Relaxed structures: amorphous Al39Hf32Zr20La9 oxide

A learned potential made each cell by melting and quenching, and DFT then relaxed it at 0 K.

A cell of the glass, with its volume free (Al15Hf12La3O65Zr7), relaxed in r2SCAN+rVV10:
102
Lattice="10.7944 0 0 0 10.7944 0 0 0 10.7944" pbc="T T T"
O 5.347 1.19 0.193
O 7.144 5.109 0.176
Hf 5.25 6.108 0.361
O 8.637 7.598 0.397
O 3.255 5.752 0.53
Hf 5.311 9.84 0.471
O 10.468 2.658 0.608
Al 8.269 9.405 0.715
O 9.12 0.221 0.83
Al 8.81 1.983 0.757
O 4.611 3.542 0.767
Al 10.785 4.497 0.848
O 4.83 7.949 0.815
O 0.721 6.239 0.91
O 0.411 8.784 0.959
Hf 3.711 1.738 1.284
O 9.407 5.197 1.69
O 3.898 10.533 1.722
Hf 10.028 7.19 1.917
O 6.84 9.445 1.867
Zr 0.103 10.621 1.884
O 7.988 2.823 2.087
O 1.34 4.052 2.104
O 1.653 1.136 2.155
Hf 7.491 4.839 2.299
O 5.597 5.587 2.311
O 9.233 9.076 2.545
La 2.973 5.764 3
O 8.035 6.78 3.018
Al 7.632 8.515 3.129
O 3.681 2.086 3.263
O 10.014 1.218 3.391
Zr 1.239 2.637 3.533
O 0.232 6.729 3.588
O 0.817 9.782 3.717
O 2.928 8.079 3.895
La 3.273 10.555 3.979
O 6.282 2.489 4.151
O 8.076 4.572 4.231
Zr 8.234 2.445 4.298
O 10.476 3.482 4.605
O 2.674 3.844 4.634
Hf 1.086 8.043 4.79
O 7.346 8.19 4.817
O 4.296 5.92 4.933
Al 7.847 6.362 4.905
O 5.142 9.429 4.941
Hf 4.559 2.805 5.005
Zr 10.229 0.01 5.114
O 8.108 0.157 5.093
O 1.352 1.195 5.162
O 1.721 6.129 5.413
Hf 4.175 7.768 5.604
Hf 10.745 5.137 5.669
O 9.408 6.623 5.72
Al 6.868 9.67 5.716
O 4.134 1.137 5.902
O 10.543 9.007 5.957
Al 2.936 4.961 6.146
O 7.981 2.64 6.34
O 7.022 5.521 6.291
O 2.438 8.532 6.498
O 4.407 3.997 6.648
O 10.23 0.931 6.907
O 1.428 4.069 6.94
O 5.636 7.594 6.942
Hf 1.151 1.981 7.079
Al 7.973 4.233 7.076
O 8.053 9.186 7.191
O 6.091 10.397 7.181
O 9.698 4.469 7.299
O 3.395 6.264 7.423
Zr 9.603 7.892 7.542
Hf 5.449 5.552 7.696
O 0.486 6.519 7.72
Al 2.062 7.358 7.802
Zr 4.406 0.51 7.92
La 8.066 0.917 7.986
O 2.431 0.968 8.107
O 5.638 1.901 8.46
O 6.929 4.245 8.468
Zr 6.485 8.583 8.515
Al 0.235 4.568 8.566
O 8.187 6.99 8.664
O 0.304 2.692 8.821
O 10.377 9.091 8.894
O 5.715 6.859 9.321
O 4.709 9.707 9.257
O 4.621 4.542 9.386
O 1.986 7.941 9.528
O 1.741 4.916 9.589
Hf 6.078 3.051 10.032
O 9.95 5.046 9.97
O 7.918 2.195 10.068
Al 0.805 9.266 10.082
O 7.211 9.722 10.1
Al 8.484 6.067 10.155
Al 0.872 1.894 10.274
Al 3.208 4.135 10.369
Al 1.878 6.455 10.479
O 0.921 0.168 10.574
O 2.485 2.519 10.608

A cell of the glass, with its volume free (Al14Hf12La4O65Zr7), relaxed in r2SCAN+rVV10:
102
Lattice="10.6949 0 0 0 10.6949 0 0 0 10.6949" pbc="T T T"
O 4.022 9.288 0.106
O 9.272 9.3 0.139
Al 2.155 3.017 0.249
O 5.949 3.18 0.18
O 3.025 4.596 0.24
O 6.806 7.877 0.311
O 3.415 1.868 0.621
O 9.008 3.752 0.6
O 5.552 0.779 0.889
O 1.574 8.854 0.951
O 4.505 6.92 1.054
O 7.123 5.109 1.211
La 7.253 10.173 1.289
O 0.856 2.677 1.381
O 9.211 1.083 1.501
Al 0.78 6.95 1.478
Al 3.548 5.492 1.716
O 8.696 6.945 1.735
Zr 10.576 10.022 1.701
Al 6.053 3.706 1.894
Al 4.285 1.145 2.029
Hf 6.352 6.835 2.033
Hf 3.506 8.579 2.026
O 0.315 5.303 2.093
Hf 9.044 4.923 2.239
O 2.401 6.798 2.227
O 5.513 8.814 2.338
O 5.122 5.101 2.645
O 7.413 2.997 2.794
O 2.811 4.304 2.834
O 0.119 8.005 2.832
O 3.228 10.636 2.775
Al 8.892 2.013 2.915
O 4.945 2.515 2.995
O 8.888 9.501 2.984
Hf 1.088 3.46 3.229
O 0.469 0.482 3.287
O 9.78 3.384 3.467
Al 8.97 7.726 3.57
O 5.961 0.193 3.712
O 7.085 7.525 3.76
Al 2.08 0.467 4.019
O 9.23 5.922 4.05
O 3.701 8.211 4.071
O 8.398 1.185 4.362
O 2.308 2.196 4.358
Zr 5.564 9.014 4.425
Zr 6.544 1.906 4.53
Zr 4.04 3.841 4.49
La 1.504 6.926 4.587
O 0.879 4.576 4.969
O 6.071 3.963 5.102
O 3.357 5.541 5.217
La 9.875 10.35 5.285
O 9.45 8.11 5.421
O 1.706 10.065 5.353
Hf 9.701 4.854 5.727
O 6.808 8.763 6.034
O 4.642 10.147 6.001
O 9.159 3.054 6.231
O 4.103 2.802 6.278
O 7.937 5.765 6.424
O 6.573 1.429 6.55
Al 6.404 4.926 6.581
Al 3.587 6.181 6.823
O 2.401 7.545 6.796
O 5.294 6.212 6.958
Hf 2.922 9.688 6.987
O 0.015 5.903 7.132
Zr 8.172 7.654 7.092
La 1.821 2.649 7.345
O 8.332 10.316 7.387
O 10.446 0.977 7.473
Hf 6.121 10.046 7.517
Hf 8.457 1.812 7.624
Al 5.234 2.392 7.608
O 2.73 0.717 7.808
O 6.533 3.674 7.897
O 2.726 5.205 8.057
O 4.45 8.99 8.247
Zr 1.092 6.916 8.514
O 9.722 8.117 8.467
O 6.89 8.429 8.627
O 1.393 9.157 8.652
O 5.625 1.013 8.782
O 8.916 3.257 8.949
O 4.096 3.009 8.96
Zr 10.085 10.182 8.954
O 8.099 6.023 9.144
Al 3.866 4.74 9.371
O 1.085 2.957 9.54
O 8.728 0.916 9.558
O 5.344 5.655 9.587
O 2.865 7.281 9.603
Hf 5.116 7.68 9.731
Hf 7.392 4.311 9.831
Al 2.453 8.981 10.076
Al 4.908 1.835 10.239
Hf 8.791 7.411 10.35
O 0.424 0.343 10.531
Hf 10.062 2.243 10.489
O 0.141 6.808 10.481

A cell of the glass, with its volume free (Al13Hf11La3O62Zr8), relaxed in r2SCAN+rVV10:
97
Lattice="10.5695 0 0 0 10.5695 0 0 0 10.5695" pbc="T T T"
O 7.577 4.027 0.02
Al 2.048 7.85 0.222
Hf 8.527 2.33 0.264
O 1.949 1.342 0.406
O 0.388 7.135 0.471
Hf 3.713 2.28 0.677
La 1.153 4.84 0.714
O 7.563 0.403 0.845
Zr 5.166 9.165 0.992
Al 0.738 0.25 1.144
Hf 7.214 6.174 1.136
O 3.154 3.999 1.644
O 5.763 4.648 1.615
Al 9.852 7.9 1.634
O 3.119 8.498 1.581
O 5.51 7.253 1.993
O 0.088 9.397 1.996
O 8.178 7.631 2.232
O 4.581 1.694 2.26
O 8.419 2.251 2.291
Al 7.486 0.606 2.591
O 6.104 9.821 2.615
O 8.112 5.133 2.735
O 0.636 1.113 2.765
Zr 4.356 5.234 2.865
O 10.366 6.903 3.157
O 2.616 6.419 3.331
O 0.829 4.374 3.354
Al 2.94 8.178 3.351
O 6.586 1.633 3.827
Al 8.785 6.406 3.824
Hf 6.276 8.121 3.791
O 8.532 10.291 3.755
Hf 10.522 10.082 3.95
Al 4.654 2.104 3.962
Zr 8.087 3.41 3.992
Al 1.027 5.977 4.047
Zr 1.031 2.601 4.201
O 2.901 1.726 4.301
O 4.63 3.871 4.262
O 5.671 6.192 4.266
O 1.613 8.826 4.284
O 4.314 8.5 4.389
O 9.606 2.455 4.878
O 7.933 7.574 4.862
O 8.981 5.136 5.104
Al 6.516 0.599 5.243
O 0.731 0.75 5.496
O 6.299 9.432 5.504
O 4.927 1.274 5.676
O 6.93 3.475 5.668
O 10.095 9.05 5.698
O 0.79 6.288 5.776
Zr 5.822 5.132 6.011
O 1.653 3.069 6.197
O 7.863 0.777 6.325
Zr 2.74 1.338 6.306
Hf 1.306 8.19 6.323
Zr 8.224 8.986 6.433
O 3.096 7.178 6.586
Hf 4.493 8.551 6.61
Hf 9.778 1.434 6.782
O 2.753 9.812 6.761
O 5.798 7.044 6.941
Hf 9.238 5.112 7.141
O 4.525 4.265 7.163
O 9.556 3.182 7.587
O 8.768 7.284 7.641
O 7.299 5.128 7.683
La 6.023 2.391 7.787
La 2.42 5.118 7.902
O 3.83 1.382 8.05
O 9.353 10.284 7.959
O 6.969 9.139 8.073
O 0.662 8.328 8.236
O 1.074 0.906 8.306
O 0.04 5.654 8.559
O 4.288 8.814 8.644
Hf 6.897 7.066 8.696
Zr 3.138 10.348 9.01
O 7.669 1.487 9.146
Al 0.135 9.894 9.101
Al 9.953 7.205 9.237
O 2.104 3.45 9.533
Hf 7.916 10.066 9.638
Al 0.901 2.135 9.691
O 5.01 2.983 9.887
O 5.818 5.977 9.988
O 2.613 6.389 10.036
O 9.466 8.828 10.048
O 8.441 6.523 10.119
O 1.588 9.525 10.265
O 10.147 0.695 10.375
O 6.642 8.507 10.417
Al 5.869 4.308 10.466
O 4.375 0.198 10.56
O 10.3 3.182 10.555

A cell of the glass, with its volume free (Al15Hf12La3O65Zr7), relaxed in r2SCAN+rVV10:
102
Lattice="10.7404 0 0 0 10.7404 0 0 0 10.7404" pbc="T T T"
Al 7.187 5.395 0.137
O 0.702 4.043 0.219
O 5.526 6.125 0.177
O 0.053 1.441 0.277
O 8.96 4.676 0.298
O 8.285 1.873 0.488
Hf 9.465 8.06 0.596
La 1.772 9.815 0.631
O 6.378 3.632 0.727
O 8.632 9.964 0.682
O 3.899 0.278 1.019
O 3.309 5.697 1.125
Al 4.984 9.225 1.26
Hf 9.817 3.087 1.365
Zr 2.379 3.95 1.52
O 6.138 10.552 1.627
O 0.37 8.36 1.853
O 3.424 8.6 1.947
O 7.097 5.65 1.968
Hf 7.995 0.431 2.19
Hf 5.119 6.201 2.268
O 5.912 8.064 2.342
Al 6.841 3.728 2.376
O 3.622 2.597 2.497
O 0.7 3.36 2.611
O 8.689 7.796 2.605
Hf 4.88 1.025 2.75
O 9.647 1.479 2.783
O 6.739 1.978 2.911
O 1.917 0.038 3.044
O 8.523 4.006 3.038
Al 8.429 5.93 3.132
O 5.483 4.328 3.389
O 10.2 5.996 3.414
Al 2.922 9.343 3.462
O 2.726 4.672 3.62
Al 7.156 8.38 3.574
Hf 10.601 8.067 3.772
O 7.686 10.042 3.813
O 4.437 10.138 3.902
Zr 0.473 0.989 4.034
Al 4.061 3.414 4.077
O 4.491 6.641 4.179
O 10.213 9.961 4.246
Zr 0.625 4.591 4.314
O 7.321 6.73 4.336
O 1.828 8.367 4.414
O 4.796 1.86 4.681
O 1.07 2.766 5.06
Al 3.254 5.751 5.08
La 7.151 2.903 5.399
O 1.55 6.049 5.386
O 6.265 8.753 5.512
O 3.913 4.201 5.741
O 9.222 1.762 5.79
Zr 5.834 6.825 5.832
O 10.024 7.652 5.774
Zr 5.032 10.503 5.887
O 10.157 4.566 6.009
O 0.836 0.577 6.051
La 8.786 10.131 6.178
O 6.788 0.74 6.295
O 6.89 5.118 6.333
Hf 2.007 7.898 6.436
O 3.234 9.607 6.354
O 3.751 6.867 6.512
Zr 10.713 2.601 6.818
Al 10.203 6.19 6.806
O 4.077 1.138 7.238
O 5.893 2.874 7.391
Hf 2.16 0.237 7.495
Hf 3.987 3.325 7.533
O 2.018 2.549 7.717
O 0.863 6.714 7.765
O 6.369 7.017 7.947
O 1.269 9.165 7.868
Al 6.147 1.139 8.047
Al 7.37 5.483 7.972
O 5.757 10.062 8.048
O 9.073 5.873 8.142
O 10.691 1.085 8.423
O 8.403 9.635 8.601
O 10.529 3.712 8.656
O 7.759 1.519 8.849
O 3.759 4.898 8.77
Al 0.773 7.893 9.136
Zr 6.682 8.61 9.137
O 7.108 4.415 9.294
O 2.479 0.609 9.518
Hf 1.138 2.468 9.648
Al 10.014 5.149 9.638
O 5.403 1.749 9.656
Hf 9.254 0.395 9.77
O 2.372 7.811 9.926
Hf 3.837 6.458 9.991
O 10.611 9.258 10.043
Al 6.97 2.709 10.073
O 10.589 6.727 10.207
Al 3.885 1.325 10.368
O 7.831 7.201 10.431
O 5.059 8.597 10.354
O 2.953 2.808 10.652

A cell of the glass, with its volume free (Al14Hf11La4O63Zr7), relaxed in r2SCAN+rVV10:
99
Lattice="10.6625 0 0 0 10.6625 0 0 0 10.6625" pbc="T T T"
O 9.38 5.183 0.026
O 9.902 9.527 0.038
Hf 8.046 10.257 0.016
O 8.055 7.489 0.446
O 4.114 5.477 0.809
Zr 0.894 4.081 0.855
La 10.559 7.412 0.958
Al 5.325 9.704 1.008
Hf 4.08 1.799 1.174
La 7.899 3.383 1.181
O 5.388 3.45 1.348
O 4.348 8.313 1.265
O 2.512 0.336 1.532
O 2.581 3.26 1.513
Hf 0.253 0.234 1.702
O 8.847 0.642 1.774
O 7.022 9.428 1.873
O 10.165 3.221 2.028
O 5.342 0.455 2.1
Al 7.544 7.763 2.062
Hf 3.923 4.464 2.61
O 0.604 5.511 2.601
O 0.385 9.158 2.638
Al 4.542 7.619 2.838
O 6.229 6.971 2.938
O 9.03 7.563 2.919
O 3.248 6.463 3.028
Zr 7.283 0.413 3.247
O 7.076 2.377 3.225
O 8.394 4.836 3.234
O 0.756 1.179 3.343
O 4.121 2.325 3.355
Al 10.066 4.362 3.366
La 3.003 0.116 3.924
O 5.39 4.625 3.949
Al 1.787 6.037 3.859
O 4.481 8.812 4.109
O 2.415 4.477 4.375
Zr 7.084 5.747 4.429
Zr 9.891 8.415 4.548
O 8.408 9.849 4.468
Hf 5.627 2.727 4.727
O 0.858 7.073 4.914
Al 0.202 0.968 4.96
O 10.452 3.913 5.008
O 6.43 0.851 5.186
O 0.688 9.947 5.27
O 9.244 1.415 5.36
O 8.518 6.864 5.396
O 7.086 4.008 5.775
O 1.553 1.652 5.894
O 4.089 2.884 6.106
Hf 1.734 3.661 6.109
O 3.294 6.917 6.143
O 3.301 10.011 6.13
O 6.109 6.521 6.217
Zr 4.579 8.388 6.188
Hf 8.933 3.232 6.342
Hf 7.967 10.584 6.449
Al 1.622 7.032 6.536
O 6.59 9.062 6.547
O 9.179 8.796 6.714
Al 7.653 7.637 6.789
Al 1.692 10.142 6.869
O 1.128 5.494 7.215
O 10.646 3.207 7.406
O 8.154 1.731 7.481
O 1.275 8.463 7.475
O 0.202 0.145 7.74
Hf 6.38 5.146 7.802
O 8.591 4.628 7.914
Zr 4.102 2.186 8.005
O 5.649 0.651 8.113
O 2.348 3.173 8.062
O 5.992 3.153 8.161
O 4.348 8.569 8.28
O 7.355 6.882 8.388
O 2.631 0.538 8.482
Hf 0.914 1.806 8.63
Zr 10.19 9.015 8.613
Al 6.92 1.78 8.674
O 8.373 10.091 8.667
Hf 10.471 5.002 8.755
O 4.645 5.316 8.798
O 9.884 7.03 9.034
Al 5.103 9.929 8.995
O 0.148 3.261 9.866
Al 8.099 6.24 9.9
La 3.331 7.052 9.892
O 4.216 2.743 9.997
O 6.802 4.923 10.103
O 1.7 8.813 10.244
O 6.275 9.438 10.179
O 7.419 1.525 10.312
O 1.302 5.687 10.304
Al 2.371 10.437 10.34
Al 5.051 4.397 10.385
O 4.183 10.634 10.426
O 0.918 0.893 10.451

A cell of the glass, with its volume free (Al15Hf12La3O65Zr7), relaxed in r2SCAN+rVV10:
102
Lattice="10.8393 0 0 0 10.8393 0 0 0 10.8393" pbc="T T T"
Al 7.672 0.985 0.039
Al 5.133 9.044 0.085
Al 5.94 6.134 0.217
O 7.591 6.811 0.248
O 6.734 4.404 0.341
O 0.211 0.43 0.509
O 0.701 6.087 0.471
Hf 8.129 8.814 0.491
O 4.306 3.175 0.743
O 1.826 8.267 0.8
O 1.165 3.299 0.938
Hf 2.908 6.527 0.853
Al 0.112 7.737 0.926
Zr 10.273 2.216 1.027
Hf 2.053 10.366 1.062
O 7.107 2.039 1.354
O 4.79 5.824 1.492
O 7.995 10.609 1.465
O 6.013 8.74 1.608
Al 2.843 3.132 1.737
Al 0.584 4.878 1.775
O 2.655 1.362 1.885
O 9.798 4.17 1.912
Zr 5.936 3.521 2.063
O 9.534 7.855 2.051
O 2.39 4.886 2.258
O 3.691 10.011 2.396
Al 7.603 1.005 2.836
O 9.457 1.692 2.803
O 1.112 9.746 2.758
O 3.378 7.337 2.909
O 5.746 0.502 3.035
Al 5.324 9.609 2.98
Al 3.991 1.051 3.074
O 6.467 5.159 3.074
O 0.462 6.207 3.174
Al 5.061 6.424 3.156
O 4.198 2.873 3.305
Al 9.783 7.054 3.633
O 7.329 2.755 3.706
Hf 9.369 3.529 3.855
O 8.896 5.565 4.149
Zr 2.497 9.375 4.087
Hf 2.273 6.022 4.162
O 6.268 7.323 4.155
O 0.427 3.323 4.334
O 4.226 5.462 4.407
O 3.252 0.444 4.564
O 7.862 0.406 4.605
Al 7.178 5.756 4.572
O 4.749 9.177 4.621
O 9.695 8.097 5.07
O 2.169 7.655 5.283
Hf 7.178 2.035 5.628
Zr 4.205 3.853 5.653
O 6.467 4.399 5.682
O 1.219 9.98 5.658
La 9.856 10.579 5.741
O 2.218 4.825 5.776
O 8.968 2.98 5.89
Al 1.247 3.348 5.864
Zr 6.036 8.426 6.005
O 5.238 2.055 6.146
O 2.701 2.411 6.13
O 7.504 6.699 6.114
Hf 3.762 0.665 6.502
Hf 9.215 7.525 7.018
O 7.858 9.145 7.01
O 5.524 10.309 6.974
Zr 1.533 8.394 7.08
O 0.176 6.698 7.226
O 0.324 3.466 7.333
O 7.912 1.186 7.36
O 5.231 7.216 7.377
O 4.55 4.583 7.492
Hf 6.534 5.476 7.461
O 3.056 9.812 7.52
O 10.452 9.132 7.738
O 10.435 0.946 8.02
Zr 9.422 2.699 8.06
O 2.615 7.167 8.244
Hf 6.951 10.5 8.371
O 3.616 1.326 8.498
O 7.491 3.871 8.457
O 8.283 6.376 8.452
La 1.161 5.22 8.725
Al 4.159 6.547 8.849
Al 3.168 10.588 9.102
La 5.03 3.051 9.445
O 5.727 5.694 9.358
Hf 10.513 10.381 9.45
O 9.979 4.264 9.533
O 6.357 1.093 9.686
O 1.629 10.132 9.728
O 6.516 9.088 9.869
O 8.51 10.428 9.851
Hf 8.258 5.074 9.997
O 3.151 5.375 10
O 9.02 2.058 10.292
O 4.44 7.486 10.501
O 10.032 8.546 10.497
O 3.942 10.261 10.639
